Relaxed structures from a DFT study of an O vacancy holding one H in amorphous In-Ga-Zn oxide (In:Ga:Zn = 1:1:2)

They can include metastable forms and reference structures, such as a clean host or a free molecule. Learned potentials proposed many of the starting structures, and made any amorphous part.

A periodic cell (Ga18HIn18O89Zn36, charge +1), relaxed in r2SCAN:
162
Lattice="12.8108 0 0 0 12.8108 0 0 0 12.8108" pbc="T T T"
Ga 1.509 0.194 0.13
O 10.722 0.242 0.134
Zn 0.33 4.311 0.277
O 6.794 5.143 0.33
Ga 9.078 12.136 0.263
O 11.951 5.877 0.42
Zn 7.41 7.016 0.546
O 3.869 9.044 0.488
Ga 3.312 3.201 0.564
O 8.808 10.313 0.634
O 2.513 1.595 0.726
O 2.166 4.668 0.681
In 4.378 11.244 0.748
Zn 1.936 8.56 0.764
O 5.076 0.426 1.038
O 12.124 2.779 1.038
Ga 6.804 0.82 1.131
Ga 11.47 9.863 1.42
O 4.505 6.149 1.481
O 7.191 2.604 1.606
Ga 10.57 3.626 1.63
O 0.601 12.588 1.666
Ga 2.754 5.794 2.032
Zn 4.972 8.204 1.956
O 10.742 8.25 1.969
Zn 7.551 9.826 1.954
O 8.189 12.69 1.994
In 11.539 0.619 2.106
O 4.337 3.238 2.125
O 0.48 9.54 2.061
O 5.776 10.389 2.136
In 5.977 4.491 2.154
Zn 11.386 6.429 2.197
O 7.03 7.861 2.212
Zn 3.621 0.891 2.272
O 1.919 7.393 2.271
O 10.019 2.069 2.378
O 10.912 11.311 2.414
O 3.325 11.653 2.545
O 10.252 4.978 2.817
In 1.365 11.207 3.03
In 8.291 1.888 3.347
Zn 9.267 11.597 3.351
Ga 0.669 8.227 3.516
O 2.455 4.86 3.585
H 6.754 5.042 3.587
Zn 10.031 8.567 3.702
Zn 4.748 10.708 3.668
O 12.675 6.464 3.828
O 4.883 8.535 3.94
O 3.002 1.522 4.029
Zn 3.589 3.365 3.956
O 8.557 9.851 3.991
O 11.929 0.714 4.149
In 7.067 7.731 4.35
O 6.246 1.187 4.357
Zn 9.279 5.032 4.526
O 1.958 9.261 4.47
O 8.944 0.307 4.633
O 0.228 3.419 4.633
Ga 0.959 5.106 4.578
In 0.986 1.326 4.742
O 9.263 7.025 4.687
O 11.916 8.753 4.65
O 1.397 12.053 4.88
O 8.303 3.366 4.954
Ga 3.459 8.299 5.069
Zn 4.359 0.68 5.178
O 4.391 11.548 5.334
Zn 6.445 3.005 5.439
O 4.722 3.706 5.499
Zn 10.734 0.221 5.555
Ga 7.356 0.307 5.576
O 3.026 6.638 5.566
O 6.419 6.292 5.746
In 11.437 6.754 5.703
O 10.383 11.026 5.784
Zn 4.642 5.628 5.947
Ga 8.594 10.231 5.959
O 7.045 9.009 6.07
Ga 11.703 9.809 6.184
In 2.367 10.866 6.22
O 10.477 4.973 6.392
O 0.46 5.586 6.363
O 7.335 11.539 6.396
In 12.166 3.363 6.516
Zn 5.566 10.409 6.481
O 3.782 9.32 6.658
O 0.823 1.676 6.766
O 10.59 1.771 6.828
Zn 8.879 2.671 6.848
O 7.156 1.62 6.879
O 4.115 1.262 7.054
O 11.102 8.256 7.139
O 0.387 10.374 7.056
Zn 6.891 7.425 7.239
Zn 2.079 6.269 7.265
Zn 4.108 3.204 7.459
O 3.689 5.048 7.707
O 8.989 9.929 7.815
Zn 2.254 1.083 7.859
Zn 9.48 5.404 8.049
O 2.294 11.862 8.245
In 5.787 0.745 8.335
O 5.487 11.246 8.297
O 8.405 3.818 8.394
O 8.542 7.072 8.422
Ga 9.854 8.456 8.492
Zn 3.931 8.647 8.497
Zn 11.374 1.438 8.63
O 12.187 3.272 8.564
Ga 0.489 11.35 8.609
O 2.341 7.552 8.662
O 5.607 7.618 8.7
In 7.494 10.834 8.908
O 5.452 2.819 8.961
Zn 4.543 5.951 9.141
O 11.991 12.522 9.079
O 2.521 2.226 9.405
Zn 3.901 11.522 9.466
O 7.408 12.807 9.517
Ga 6.908 3.743 9.552
In 12.426 4.835 9.784
O 10.336 5.205 10.027
O 10.609 8.55 10.144
O 4.665 0.372 10.206
Zn 9.584 3.431 10.206
O 6.257 5.368 10.16
In 7.212 7.311 10.202
O 3.739 9.655 10.235
O 0.367 10.472 10.232
O 0.197 6.66 10.305
O 7.692 9.334 10.3
O 10.428 1.729 10.408
Ga 1.969 7.152 10.427
Zn 1.036 2.097 10.463
Zn 4.14 2.285 10.466
Zn 8.779 0.743 10.639
O 3.49 6.226 10.797
O 7.812 2.874 10.904
Zn 12.389 8.67 10.921
O 9.542 11.607 11.09
Zn 2.045 10.255 11.187
In 11.649 11.877 11.161
Zn 6.165 12.456 11.203
O 0.043 3.498 11.312
O 0.318 0.64 11.589
In 9.366 9.474 11.601
O 1.45 8.438 11.72
Ga 4.889 9.137 11.665
O 4.418 3.498 11.949
O 5.896 7.604 11.908
In 10.304 5.932 12.026
O 8.737 7.284 11.969
O 5.668 10.77 11.956
Zn 11.524 2.001 12.102
In 4.949 5.589 12.103
O 7.623 0.37 12.312
O 11.504 9.94 12.378
O 2.57 11.603 12.413
Zn 7.843 3.509 12.722
O 9.72 4.037 12.791

A periodic cell (Ga18HIn18O89Zn36, charge +1), relaxed in HSE06:
162
Lattice="12.8108 0 0 0 12.8108 0 0 0 12.8108" pbc="T T T"
O 9.691 4.035 0.011
Ga 1.512 0.18 0.144
O 10.724 0.243 0.143
Zn 0.305 4.315 0.275
O 6.77 5.141 0.337
Ga 9.092 12.129 0.281
O 11.913 5.874 0.401
Zn 7.39 7.017 0.54
O 3.863 9.044 0.482
Ga 3.296 3.207 0.562
O 8.796 10.31 0.618
O 2.531 1.585 0.699
O 2.139 4.654 0.701
In 4.378 11.244 0.742
Zn 1.937 8.554 0.757
O 12.107 2.781 1.041
O 5.092 0.408 1.051
Ga 6.815 0.808 1.132
Ga 11.481 9.867 1.423
O 4.484 6.142 1.472
O 7.186 2.59 1.617
Ga 10.559 3.617 1.642
O 0.609 12.605 1.687
Ga 2.74 5.79 2.034
Zn 4.975 8.216 1.961
O 10.762 8.261 1.985
Zn 7.549 9.824 1.962
O 8.193 12.684 1.996
In 11.544 0.621 2.109
O 4.318 3.245 2.121
In 5.953 4.487 2.144
O 0.485 9.558 2.079
O 5.764 10.371 2.116
Zn 11.385 6.431 2.189
O 7.03 7.852 2.222
Zn 3.619 0.892 2.262
O 1.889 7.382 2.256
O 10.023 2.061 2.398
O 10.906 11.323 2.39
O 3.319 11.651 2.529
O 10.264 4.974 2.82
In 1.371 11.219 3.032
In 8.293 1.892 3.348
Zn 9.28 11.605 3.359
Ga 0.669 8.233 3.518
O 2.443 4.872 3.595
H 6.705 5.007 3.594
Zn 10.035 8.564 3.712
Zn 4.729 10.698 3.651
O 12.667 6.473 3.832
O 4.878 8.549 3.943
O 2.994 1.52 4.029
Zn 3.572 3.366 3.954
O 8.565 9.863 3.98
O 11.95 0.704 4.144
In 7.072 7.722 4.348
O 6.257 1.187 4.36
Zn 9.301 5.04 4.532
O 1.958 9.254 4.472
O 8.948 0.321 4.632
O 0.217 3.417 4.645
Ga 0.934 5.102 4.566
O 9.252 7.033 4.685
O 11.92 8.744 4.672
In 0.989 1.322 4.753
O 8.305 3.366 4.944
O 1.411 12.051 4.878
Ga 3.462 8.31 5.076
Zn 4.352 0.677 5.187
O 4.383 11.546 5.32
Zn 6.446 2.993 5.418
Zn 10.738 0.233 5.547
O 4.724 3.698 5.49
Ga 7.364 0.311 5.574
O 3.062 6.651 5.571
O 6.431 6.298 5.738
In 11.461 6.766 5.721
O 10.379 11.022 5.786
Zn 4.658 5.619 5.939
Ga 8.587 10.232 5.946
O 7.046 9.01 6.048
Ga 11.697 9.81 6.192
In 2.36 10.867 6.22
O 0.468 5.6 6.347
O 10.491 5 6.393
O 7.333 11.538 6.371
In 12.175 3.365 6.522
Zn 5.563 10.424 6.466
O 3.768 9.338 6.659
O 0.847 1.698 6.761
O 10.598 1.781 6.826
Zn 8.878 2.674 6.838
O 7.164 1.611 6.881
O 4.136 1.258 7.066
O 11.101 8.261 7.149
O 0.377 10.392 7.055
Zn 2.104 6.26 7.249
Zn 6.898 7.434 7.231
Zn 4.143 3.207 7.45
O 3.711 5.045 7.707
O 8.974 9.925 7.803
Zn 2.27 1.09 7.867
Zn 9.477 5.409 8.053
O 2.294 11.86 8.235
In 5.809 0.752 8.344
O 5.506 11.25 8.287
O 8.404 3.825 8.393
O 8.544 7.079 8.431
Ga 9.845 8.466 8.496
Zn 3.93 8.653 8.494
Zn 11.376 1.447 8.631
O 12.177 3.297 8.555
Ga 0.494 11.357 8.611
O 2.363 7.531 8.664
O 5.614 7.628 8.695
In 7.49 10.823 8.895
O 5.469 2.82 8.961
Zn 4.535 5.966 9.147
O 12.022 12.543 9.097
O 2.519 2.203 9.432
Zn 3.919 11.53 9.45
O 7.424 12.785 9.51
Ga 6.907 3.762 9.555
In 12.408 4.821 9.812
O 10.332 5.192 10.05
O 10.603 8.57 10.142
O 4.694 0.374 10.195
Zn 9.562 3.418 10.193
O 6.26 5.385 10.159
In 7.201 7.327 10.198
O 3.738 9.667 10.231
O 0.365 10.475 10.227
O 0.209 6.639 10.277
O 7.71 9.338 10.29
O 10.422 1.73 10.403
Ga 1.967 7.141 10.419
Zn 1.044 2.078 10.497
Zn 4.153 2.287 10.462
Zn 8.806 0.695 10.639
O 3.488 6.226 10.808
O 7.796 2.894 10.905
Zn 12.386 8.667 10.914
O 9.574 11.602 11.098
Zn 2.043 10.245 11.185
In 11.665 11.867 11.165
Zn 6.183 12.45 11.203
O 0.038 3.484 11.314
O 0.317 0.62 11.611
In 9.369 9.479 11.599
O 1.446 8.427 11.71
Ga 4.874 9.141 11.666
O 5.887 7.611 11.897
O 5.647 10.773 11.947
O 4.397 3.515 11.95
In 10.256 5.905 12.039
O 8.729 7.281 11.969
Zn 11.52 1.986 12.108
In 4.942 5.593 12.102
O 7.64 0.361 12.317
O 11.511 9.944 12.384
O 2.562 11.587 12.425
Zn 7.822 3.504 12.727

A periodic cell (Ga18In18O90Zn36), relaxed in r2SCAN:
162
Lattice="12.8108 0 0 0 12.8108 0 0 0 12.8108" pbc="T T T"
Ga 1.489 0.225 0.089
O 10.699 0.251 0.16
Zn 0.301 4.266 0.321
O 6.829 5.156 0.278
Ga 9.077 12.113 0.313
O 11.987 5.882 0.366
O 3.855 9.053 0.504
Ga 3.295 3.219 0.559
Zn 7.39 7.05 0.552
O 2.519 1.602 0.7
O 2.126 4.648 0.725
O 8.778 10.291 0.659
Zn 1.913 8.565 0.773
In 4.34 11.255 0.764
O 5.092 0.412 1.08
O 12.09 2.717 1.076
Ga 6.824 0.798 1.183
O 4.493 6.084 1.421
Ga 11.472 9.853 1.423
O 7.165 2.609 1.645
Ga 10.511 3.545 1.602
O 0.577 12.626 1.628
Ga 2.755 5.797 2.044
O 10.784 8.219 1.958
Zn 4.971 8.292 1.982
O 0.493 9.548 2.044
O 8.181 12.629 2.027
In 11.518 0.653 2.124
O 4.327 3.214 2.137
In 5.948 4.486 2.054
Zn 7.551 9.88 2.086
Zn 11.525 6.426 2.174
O 7.015 7.934 2.17
Zn 3.616 0.963 2.273
O 1.871 7.372 2.259
O 5.693 10.366 2.267
O 9.911 2.058 2.438
O 10.956 11.321 2.408
O 3.275 11.749 2.523
O 10.299 5.004 2.648
In 1.317 11.246 2.995
Zn 9.358 11.643 3.414
In 8.182 1.898 3.475
O 7.063 5.312 3.548
Ga 0.651 8.237 3.535
O 2.508 4.893 3.622
Zn 10.017 8.496 3.682
Zn 4.795 11.138 3.67
O 12.698 6.446 3.878
O 4.83 8.024 3.912
O 8.644 9.88 3.918
Zn 3.623 3.384 3.992
O 3.019 1.551 4.063
Zn 9.078 5.078 4.105
O 11.92 0.757 4.162
O 6.265 0.946 4.276
In 6.869 7.371 4.277
O 1.984 9.283 4.424
O 11.92 8.764 4.617
O 8.965 0.315 4.689
O 0.32 3.444 4.736
Ga 1.037 5.15 4.674
O 9.409 6.929 4.714
In 0.994 1.344 4.762
O 1.343 12.052 4.855
O 8.366 3.409 5.02
Ga 3.422 8.262 5.027
Zn 4.483 0.844 5.213
Zn 6.655 4.264 5.283
O 4.33 11.645 5.383
O 4.802 3.766 5.483
Ga 7.348 0.246 5.609
Zn 10.744 0.24 5.594
O 2.818 6.669 5.628
In 11.364 6.653 5.728
O 10.363 11.007 5.811
O 7.059 8.807 5.869
Ga 8.559 10.109 5.854
Zn 4.396 5.661 6.027
O 6.303 6.094 6.026
Ga 11.698 9.79 6.154
In 2.359 10.877 6.178
O 7.262 11.379 6.257
O 0.446 5.566 6.444
Zn 5.533 10.388 6.409
In 12.211 3.36 6.623
O 3.812 9.304 6.588
O 10.625 4.915 6.682
O 0.808 1.598 6.795
O 10.597 1.794 6.869
Zn 8.817 2.637 6.856
O 7.288 1.394 7.014
O 0.393 10.347 7.032
O 4.139 1.29 7.083
O 11.102 8.239 7.118
Zn 6.934 7.453 7.261
Zn 4.22 3.228 7.42
Zn 1.956 6.328 7.38
O 8.871 9.805 7.735
O 3.589 5.024 7.767
Zn 2.287 1.087 7.862
Zn 9.478 5.368 8.139
O 2.296 11.834 8.223
O 5.461 11.199 8.26
In 5.818 0.743 8.367
O 8.37 3.796 8.425
O 8.543 7.047 8.46
Ga 9.859 8.434 8.467
Zn 3.963 8.71 8.481
Zn 11.325 1.38 8.636
Ga 0.488 11.327 8.586
O 12.401 3.136 8.706
O 2.366 7.634 8.688
O 5.61 7.652 8.701
In 7.447 10.771 8.861
O 5.438 2.816 8.983
Zn 4.534 5.98 9.116
O 11.958 12.46 9.065
Zn 3.893 11.542 9.445
O 2.513 2.127 9.464
Ga 6.886 3.744 9.567
O 7.394 12.703 9.575
In 12.383 4.824 9.823
O 10.312 5.161 10.09
O 6.233 5.381 10.145
O 10.593 8.593 10.12
O 4.693 0.346 10.223
O 0.202 6.673 10.215
In 7.211 7.313 10.211
O 0.378 10.448 10.216
Zn 0.884 2.154 10.302
Zn 9.535 3.392 10.279
O 7.67 9.34 10.322
O 3.758 9.68 10.253
O 10.399 1.694 10.4
Ga 1.967 7.165 10.43
Zn 4.12 2.259 10.485
Zn 8.79 0.654 10.648
O 3.471 6.212 10.782
O 7.751 2.845 10.922
Zn 12.377 8.657 10.898
O 9.562 11.587 11.121
Zn 2.046 10.251 11.182
In 11.659 11.846 11.164
Zn 6.185 12.417 11.237
O 12.798 3.495 11.367
O 0.289 0.636 11.544
In 9.35 9.47 11.619
O 1.439 8.432 11.726
Ga 4.891 9.147 11.682
O 5.88 7.605 11.899
O 4.419 3.499 11.958
O 8.735 7.276 11.97
O 5.682 10.758 12.041
Zn 11.522 1.959 12.096
In 4.949 5.591 12.072
In 10.264 5.894 12.092
O 7.635 0.365 12.35
O 11.505 9.923 12.378
O 2.549 11.61 12.409
Zn 7.811 3.464 12.732
O 9.709 3.951 12.743

A periodic cell (Ga18HIn18O89Zn36, net moment 1 μB), relaxed in r2SCAN:
162
Lattice="12.8108 0 0 0 12.8108 0 0 0 12.8108" pbc="T T T"
Zn 0.211 4.339 0.172
O 6.695 5.146 0.389
O 11.922 5.932 0.371
Ga 3.163 3.197 0.512
Zn 7.273 7.036 0.524
O 3.79 9.059 0.465
O 2.385 1.573 0.646
O 8.645 10.29 0.624
O 2.009 4.632 0.737
Zn 1.857 8.536 0.714
In 4.298 11.249 0.716
Ga 9.081 12.074 0.756
O 5.019 0.432 0.897
O 12.014 2.685 0.953
Ga 6.747 0.789 1.108
O 4.407 6.065 1.425
Ga 11.399 9.815 1.406
Ga 10.44 3.505 1.537
O 0.486 12.492 1.488
O 7.1 2.58 1.608
In 11.516 0.666 1.946
Ga 2.687 5.79 2.026
O 10.741 8.204 2.022
Zn 4.894 8.349 1.951
O 4.217 3.104 2.055
O 6.883 7.942 2.11
O 0.402 9.543 2.071
Zn 3.597 0.995 2.18
In 5.854 4.443 2.202
Zn 11.496 6.397 2.207
O 1.87 7.402 2.236
Zn 7.533 9.873 2.172
O 5.657 10.408 2.238
O 10.671 11.385 2.188
O 7.98 12.68 2.174
O 9.889 1.994 2.385
O 3.262 11.794 2.472
O 10.286 4.936 2.622
In 1.335 11.228 2.925
In 8.118 1.776 3.389
H 7.588 5.767 3.456
Ga 0.673 8.213 3.543
O 2.518 4.874 3.619
Zn 4.78 11.162 3.662
O 12.731 6.409 3.808
Zn 10.081 8.331 3.823
O 8.652 9.691 3.85
Zn 3.651 3.354 3.937
O 4.83 8.122 3.897
Zn 9.745 11.398 3.863
O 11.97 0.708 3.984
O 3.02 1.527 4.022
Zn 9.102 5.111 4.1
In 6.799 7.37 4.186
O 6.275 0.972 4.34
O 2.015 9.295 4.404
Ga 0.951 5.032 4.508
O 9.039 0.293 4.71
In 1.027 1.312 4.684
O 0.175 3.369 4.659
O 12.01 8.668 4.711
O 1.275 12.025 4.786
O 8.314 3.419 4.9
O 9.791 6.72 4.913
Ga 3.462 8.311 5.057
Zn 4.479 0.886 5.227
Zn 10.731 0.976 5.325
Zn 6.572 4.037 5.325
O 4.235 11.687 5.351
O 4.724 3.615 5.537
Ga 7.384 0.127 5.57
O 2.91 6.717 5.654
O 10.237 10.722 5.676
O 6.26 5.939 5.802
O 7.253 8.491 5.856
Ga 8.474 9.901 5.857
O 7.137 11.191 5.899
Zn 4.357 5.541 5.98
In 11.562 6.63 5.985
In 2.306 10.884 6.132
Ga 11.681 9.736 6.196
O 0.579 5.452 6.329
Zn 5.408 10.584 6.536
O 3.817 9.362 6.624
O 0.923 1.628 6.709
In 12.421 3.38 6.7
O 10.578 2.073 6.856
Zn 8.68 2.641 6.866
O 7.383 1.207 7.03
O 0.373 10.375 6.999
O 4.157 1.219 7.116
Zn 6.872 7.202 7.21
Zn 2.018 6.282 7.341
O 11.15 8.265 7.265
Zn 4.094 3.14 7.529
O 11.084 5.114 7.469
O 3.554 4.967 7.756
O 8.818 9.804 7.765
Zn 2.302 1.002 7.877
O 8.028 3.965 8.121
O 2.301 11.796 8.219
Zn 9.362 5.316 8.291
O 5.625 11.282 8.329
In 5.847 0.732 8.405
O 8.463 7.03 8.472
Ga 9.784 8.409 8.501
Zn 3.904 8.606 8.461
Zn 11.274 1.399 8.618
O 5.532 7.512 8.613
Ga 0.477 11.331 8.562
O 12.5 3 8.734
O 2.264 7.597 8.674
O 5.418 2.78 9.002
O 11.947 12.481 8.967
In 7.697 10.893 9.088
Zn 4.47 5.882 9.156
O 2.548 2.152 9.405
Ga 6.856 3.757 9.542
Zn 3.958 11.499 9.451
In 12.122 4.858 9.56
O 7.398 0.023 9.682
Zn 0.911 2.308 10.226
O 10.123 5.087 10.192
O 6.162 5.352 10.198
O 0.087 6.604 10.21
In 7.114 7.294 10.184
O 10.483 8.414 10.187
O 3.728 9.642 10.19
O 0.299 10.409 10.166
O 4.665 0.323 10.255
O 10.377 1.662 10.387
Ga 1.853 7.075 10.404
O 7.544 9.302 10.373
Zn 4.118 2.208 10.509
O 9.554 11.359 10.583
Zn 8.901 0.481 10.82
Zn 9.555 3.335 10.756
O 3.372 6.157 10.781
O 7.683 2.897 10.929
Zn 12.292 8.603 10.861
In 11.575 11.788 11.05
Zn 1.996 10.19 11.102
O 12.69 3.587 11.248
Zn 6.178 12.447 11.285
O 0.256 0.609 11.44
Ga 4.851 9.139 11.643
In 9.263 9.464 11.623
O 1.359 8.392 11.681
O 4.309 3.493 11.939
O 5.776 7.569 11.872
Zn 11.623 1.92 11.968
O 8.628 7.277 11.992
O 5.615 10.754 11.987
In 4.853 5.569 12.109
In 10.218 5.994 12.094
O 2.502 11.548 12.335
O 7.712 0.238 12.414
O 11.405 9.899 12.363
Zn 7.64 3.513 12.743
O 9.584 4.008 12.746
O 10.571 0.139 12.795
Ga 1.443 0.163 12.79

A periodic cell (Ga18HIn18O89Zn36, net moment 1 μB), relaxed in HSE06:
162
Lattice="12.8108 0 0 0 12.8108 0 0 0 12.8108" pbc="T T T"
O 10.576 0.138 0
Zn 0.18 4.333 0.173
O 11.879 5.923 0.343
O 6.685 5.141 0.384
Ga 3.144 3.206 0.511
Zn 7.242 7.037 0.518
O 3.802 9.076 0.468
O 2.392 1.569 0.619
O 8.658 10.296 0.614
Zn 1.879 8.53 0.707
In 4.294 11.266 0.7
O 1.974 4.616 0.756
Ga 9.09 12.076 0.758
O 5.029 0.424 0.907
O 11.992 2.675 0.962
Ga 6.754 0.778 1.11
O 4.388 5.988 1.402
Ga 11.408 9.818 1.413
Ga 10.421 3.485 1.544
O 0.491 12.505 1.507
O 7.091 2.565 1.617
In 11.517 0.665 1.955
Ga 2.673 5.781 2.026
O 10.755 8.218 2.044
Zn 4.917 8.453 1.981
O 4.196 3.092 2.053
O 6.873 7.949 2.11
O 0.407 9.55 2.093
Zn 3.582 1.002 2.167
In 5.822 4.425 2.171
Zn 11.48 6.396 2.184
O 1.916 7.419 2.235
Zn 7.552 9.871 2.171
O 5.669 10.437 2.224
O 10.684 11.387 2.194
O 7.988 12.679 2.171
O 9.886 1.984 2.411
O 3.254 11.79 2.453
O 10.26 4.935 2.592
In 1.336 11.235 2.926
In 8.111 1.761 3.392
H 7.587 5.79 3.47
Ga 0.686 8.206 3.54
O 2.491 4.876 3.622
Zn 4.775 11.197 3.641
O 12.753 6.411 3.731
Zn 10.101 8.319 3.846
O 8.668 9.688 3.844
Zn 3.612 3.353 3.93
O 4.846 8.17 3.917
Zn 9.75 11.39 3.867
O 11.98 0.728 3.982
O 3.002 1.521 4.024
Zn 9.128 5.098 4.109
In 6.789 7.368 4.181
O 6.288 0.959 4.354
O 2.017 9.297 4.408
Ga 0.91 5.035 4.484
O 9.041 0.287 4.715
In 1.022 1.311 4.699
O 0.155 3.376 4.681
O 12.042 8.618 4.76
O 1.275 12.025 4.78
O 8.306 3.409 4.889
O 9.841 6.691 4.922
Ga 3.466 8.329 5.063
Zn 4.476 0.895 5.23
Zn 10.724 1.008 5.307
Zn 6.563 4.066 5.26
O 4.217 11.695 5.337
O 4.723 3.613 5.509
Ga 7.395 0.115 5.579
O 2.934 6.733 5.647
O 10.244 10.686 5.673
O 6.254 5.945 5.792
O 7.319 8.448 5.837
Ga 8.477 9.895 5.852
O 7.132 11.175 5.88
Zn 4.359 5.536 5.972
In 11.562 6.642 6.036
In 2.293 10.887 6.126
Ga 11.688 9.719 6.21
O 0.563 5.487 6.301
Zn 5.385 10.629 6.533
O 3.804 9.386 6.625
O 0.945 1.658 6.706
In 12.425 3.391 6.713
O 10.585 2.089 6.852
Zn 8.671 2.642 6.865
O 7.399 1.181 7.043
O 0.369 10.387 7
O 4.18 1.22 7.124
Zn 6.881 7.199 7.207
Zn 2.032 6.279 7.316
O 11.14 8.274 7.295
Zn 4.138 3.148 7.502
O 11.103 5.122 7.503
O 3.566 4.966 7.746
O 8.805 9.814 7.769
Zn 2.32 1.014 7.878
O 8.049 3.962 8.141
O 2.297 11.801 8.208
Zn 9.372 5.323 8.317
O 5.631 11.294 8.327
In 5.865 0.742 8.419
O 8.464 7.036 8.491
Ga 9.768 8.427 8.518
Zn 3.904 8.616 8.458
Zn 11.271 1.403 8.617
O 5.539 7.522 8.607
Ga 0.48 11.336 8.563
O 12.502 3.011 8.735
O 2.287 7.574 8.672
O 5.431 2.785 8.994
O 11.965 12.491 8.976
In 7.673 10.877 9.082
Zn 4.46 5.898 9.153
O 2.537 2.129 9.429
Zn 3.963 11.516 9.442
Ga 6.854 3.773 9.54
In 12.114 4.846 9.59
O 7.41 12.806 9.68
O 4.687 0.332 10.247
Zn 0.896 2.291 10.229
O 10.123 5.071 10.213
O 6.16 5.366 10.19
O 0.103 6.589 10.188
In 7.101 7.306 10.183
O 10.48 8.428 10.194
O 3.729 9.656 10.189
O 0.301 10.409 10.16
O 10.368 1.657 10.386
Ga 1.857 7.065 10.396
O 7.566 9.301 10.372
Zn 4.119 2.217 10.5
O 9.585 11.349 10.596
Zn 8.918 0.443 10.819
Zn 9.527 3.316 10.751
O 3.371 6.15 10.785
O 7.657 2.909 10.929
Zn 12.294 8.593 10.857
Zn 1.992 10.183 11.1
In 11.59 11.775 11.052
O 12.677 3.568 11.252
Zn 6.19 12.45 11.286
O 0.245 0.586 11.455
Ga 4.842 9.147 11.644
In 9.276 9.466 11.626
O 1.369 8.38 11.675
O 4.29 3.501 11.942
O 5.761 7.574 11.856
Zn 11.613 1.901 11.975
O 8.618 7.274 11.998
O 5.602 10.761 11.977
In 4.85 5.564 12.099
In 10.16 5.956 12.113
O 2.493 11.544 12.339
O 7.718 0.239 12.418
O 11.418 9.901 12.373
Zn 7.624 3.502 12.749
Ga 1.437 0.155 12.8
O 9.567 3.974 12.75

A periodic cell (Ga18HIn18O89Zn36, charge -1), relaxed in r2SCAN:
162
Lattice="12.8108 0 0 0 12.8108 0 0 0 12.8108" pbc="T T T"
O 10.655 0.185 0.036
Ga 1.421 0.18 0.076
Zn 0.202 4.329 0.176
O 6.687 5.117 0.394
O 11.932 5.957 0.375
Ga 3.194 3.174 0.54
Zn 7.26 6.999 0.502
O 3.758 9.108 0.499
O 8.734 10.287 0.491
O 2.375 1.575 0.742
O 2.018 4.619 0.691
Zn 1.808 8.563 0.733
In 4.248 11.323 0.736
Ga 9.158 12.084 0.653
O 4.999 0.512 0.837
O 12.03 2.725 1.014
Ga 6.75 0.67 1.191
Zn 7.03 9.961 1.184
O 4.359 6.102 1.417
Ga 11.383 9.817 1.43
O 7.127 2.47 1.608
Ga 10.451 3.543 1.57
O 0.466 12.488 1.577
Zn 4.679 8.033 1.902
O 6.67 8.151 1.869
Ga 2.642 5.741 2.017
In 11.485 0.65 2.085
O 4.241 3.164 2.072
O 10.72 8.23 2.094
O 0.411 9.537 2.065
Zn 3.642 1 2.234
Zn 11.489 6.435 2.209
O 5.814 10.949 2.163
O 10.613 11.357 2.196
O 8.131 12.635 2.15
In 5.953 4.436 2.288
O 1.946 7.418 2.255
O 9.896 2.032 2.402
O 3.244 11.77 2.529
O 10.239 5.008 2.612
In 1.324 11.214 3.013
In 8.151 1.917 3.451
Zn 9.12 11.464 3.479
O 2.46 4.819 3.595
H 8.059 6.678 3.553
Ga 0.699 8.229 3.553
Zn 4.738 10.906 3.652
O 12.752 6.456 3.802
O 4.841 8.665 3.826
Zn 10.188 8.357 3.939
Zn 3.703 3.38 3.971
O 11.953 0.673 4.105
O 3.046 1.55 4.054
In 6.931 7.978 4.118
Zn 9.201 5.245 4.197
O 8.713 9.66 4.173
O 6.298 0.995 4.318
O 2.008 9.339 4.392
Ga 0.925 5.034 4.519
O 8.967 0.306 4.67
In 1.017 1.339 4.676
O 0.102 3.401 4.665
O 12.059 8.78 4.727
Zn 6.599 4.423 4.805
O 8.388 3.567 4.927
O 1.363 12.067 4.855
O 9.931 6.773 5.086
Ga 3.486 8.411 5.051
Zn 4.505 0.793 5.187
O 4.39 11.607 5.368
Zn 10.735 0.27 5.547
O 4.853 3.75 5.48
O 3.037 6.757 5.537
Ga 7.376 0.281 5.638
O 6.358 6.244 5.63
O 10.445 11.062 5.856
Zn 4.534 5.663 5.964
O 6.956 8.953 6.024
Ga 8.639 10.153 6.002
In 11.698 6.662 6.098
Ga 11.781 9.855 6.215
In 2.425 10.971 6.209
O 0.667 5.509 6.332
O 7.388 11.459 6.403
Zn 5.589 10.434 6.496
O 0.995 1.691 6.691
In 12.313 3.258 6.677
O 3.791 9.368 6.664
O 10.568 1.866 6.823
Zn 8.733 2.717 6.797
O 7.31 1.415 7.047
O 0.493 10.403 7.044
O 4.204 1.241 7.078
Zn 6.904 7.355 7.14
Zn 4.373 3.199 7.347
Zn 2.168 6.299 7.267
O 11.288 8.344 7.291
O 11.138 5.081 7.489
O 3.7 5.009 7.691
O 8.994 9.807 7.806
Zn 2.363 1.133 7.878
O 8.164 3.918 8.232
Zn 9.4 5.342 8.294
O 5.542 11.226 8.319
O 2.349 11.879 8.255
In 5.855 0.725 8.409
O 8.507 7.067 8.404
Ga 9.896 8.371 8.494
Zn 3.957 8.65 8.495
Zn 11.187 1.375 8.64
O 5.584 7.544 8.61
Ga 0.542 11.375 8.593
O 12.473 2.946 8.733
O 2.347 7.579 8.663
In 7.599 10.849 8.908
O 5.426 2.785 9.009
O 12.031 12.529 9.013
Zn 4.531 5.896 9.147
Zn 3.934 11.538 9.444
O 2.515 2.052 9.534
Ga 6.892 3.73 9.553
In 12.152 4.812 9.561
O 7.402 12.747 9.654
O 10.151 5.097 10.201
O 6.215 5.348 10.188
O 0.143 6.563 10.183
In 7.14 7.305 10.16
O 10.568 8.339 10.19
O 3.762 9.681 10.25
O 0.348 10.418 10.181
O 4.727 0.295 10.295
Zn 0.838 2.222 10.254
O 7.607 9.319 10.292
O 10.356 1.655 10.422
Ga 1.897 7.04 10.377
Zn 4.133 2.195 10.513
O 9.662 11.402 10.621
Zn 9.54 3.346 10.74
Zn 8.883 0.456 10.774
O 3.413 6.125 10.765
Zn 12.358 8.589 10.886
O 7.68 2.855 10.958
Zn 2.018 10.192 11.139
In 11.651 11.812 11.083
O 12.647 3.558 11.265
Zn 6.211 12.358 11.301
O 0.26 0.617 11.518
In 9.35 9.473 11.506
O 1.406 8.364 11.673
Ga 4.826 9.119 11.701
O 5.763 7.554 11.831
O 4.32 3.468 11.949
Zn 11.58 1.918 12.049
O 8.628 7.282 11.974
In 4.878 5.523 12.099
In 10.216 5.984 12.102
O 5.761 10.642 12.166
O 7.715 0.179 12.43
O 11.465 9.875 12.379
O 2.49 11.584 12.357
Zn 7.64 3.443 12.785
O 9.582 4.008 12.762
